Relaxed surfaces of SrSiO3 (C2/c)

Miller indices refer to the conventional cell with roughly a = 12.3 Å, b = 7.1 Å, c = 10.8 Å, beta = 111.6°. A slab's termination, or an adsorbate's site, needn't be the most stable one. Unless it was free, the lattice is the bulk crystal's, which may come from another functional.

A (001) slab (72 O, 24 Si and 24 Sr atoms), relaxed in r2SCAN+rVV10:
120
Lattice="7.096 0 0 0.0362 12.3115 0 0 0 35.6356" pbc="T T F"
Sr 3.379 3.989 8.081
Sr 5.951 7.752 8.46
O 4.797 2.128 8.649
O 1.316 4.332 8.773
O 1.043 7.918 8.9
O 5.187 9.936 8.912
Sr 5.884 12.242 8.908
O 1.038 0.19 8.962
O 4.42 5.971 8.956
O 3.337 11.431 10.026
Si 5.209 2.504 10.155
Si 0.611 4.257 10.178
Si 1.569 8.625 10.206
O 3.231 8.736 10.22
Si 4.217 10.036 10.191
Si 1.697 11.728 10.189
O 6.789 2.885 10.277
O 6.576 5.49 10.306
O 1.028 10.202 10.272
Si 4.931 5.481 10.396
O 4.383 3.899 10.52
O 5.035 1.349 11.233
O 1.403 4.262 11.576
O 4.947 10.131 11.617
O 1.402 0.019 11.671
O 1.195 8.046 11.664
O 4.577 6.178 11.777
Sr 0.153 1.95 12.664
Sr 0.087 10.156 12.732
Sr 3.771 12.206 12.718
Sr 0.121 6.173 12.767
Sr 3.58 8.151 12.805
Sr 3.429 4.127 12.89
O 2.568 2.08 13.829
O 6.008 3.878 13.806
O 2.557 10.091 13.832
O 6.068 8.281 13.896
O 5.936 12.262 13.874
O 2.238 6.106 14.025
Si 5.709 4.517 15.24
O 6.346 6.063 15.249
O 0.558 1.266 15.27
Si 2.212 1.466 15.259
O 4.053 4.77 15.324
O 4.068 7.416 15.337
Si 5.726 7.614 15.297
Si 2.223 10.703 15.263
O 0.569 10.926 15.292
O 2.881 12.237 15.277
Si 6.663 12.262 15.291
Si 3.046 6.103 15.397
O 6.113 3.885 16.645
O 2.592 2.12 16.659
O 6.13 8.212 16.716
O 2.604 10.044 16.66
O 5.944 12.272 16.715
O 2.384 6.092 16.845
Sr 0.136 2.049 17.79
Sr 3.693 3.954 17.846
Sr 0.124 6.063 17.828
Sr 0.166 10.101 17.777
Sr 3.741 12.252 17.807
Sr 3.699 8.214 17.859
O 1.48 12.224 18.79
O 5.017 6.043 18.921
O 4.83 10.103 18.92
O 4.811 2.118 18.991
O 1.236 3.884 18.976
O 1.261 8.271 18.976
Si 0.819 12.212 20.238
O 6.871 1.234 20.312
Si 4.298 6.054 20.345
O 3.295 7.389 20.344
Si 5.235 10.701 20.338
O 6.893 10.899 20.299
Si 5.216 1.487 20.396
Si 1.616 4.537 20.377
O 3.271 4.738 20.366
O 0.984 6.078 20.358
Si 1.642 7.612 20.373
O 4.615 12.252 20.387
O 1.627 12.209 21.611
O 4.893 10.034 21.74
O 4.916 2.125 21.83
O 1.261 3.924 21.806
O 5.025 6.054 21.761
O 1.308 8.224 21.804
Sr 0.4 1.877 22.746
Sr 0.285 10.164 22.83
Sr 0.094 6.109 22.917
Sr 3.777 8.159 22.904
Sr 3.744 12.143 22.869
Sr 3.675 4.054 22.971
O 6.384 12.137 23.859
O 2.426 5.985 23.964
O 6.014 8.184 24.019
O 2.67 10.27 23.971
O 2.426 1.742 24.06
O 5.889 4.655 24.403
O 6.542 2.104 25.116
Si 5.994 0.523 25.24
O 4.349 0.514 25.329
O 4.136 3.119 25.359
Si 2.168 6.587 25.447
O 2.837 8.113 25.363
Si 6.744 8.28 25.445
O 0.634 9.579 25.415
Si 2.296 9.69 25.43
Si 3.218 1.747 25.458
Si 5.716 3.499 25.48
O 0.528 6.885 25.61
O 6.504 0.033 26.68
O 2.791 5.813 26.674
Sr 5.076 6.074 26.727
O 5.774 8.379 26.723
O 2.821 10.397 26.736
O 2.513 1.672 26.862
O 6.127 3.875 26.987
Sr 5.01 10.563 27.176
Sr 0.449 2.014 27.554
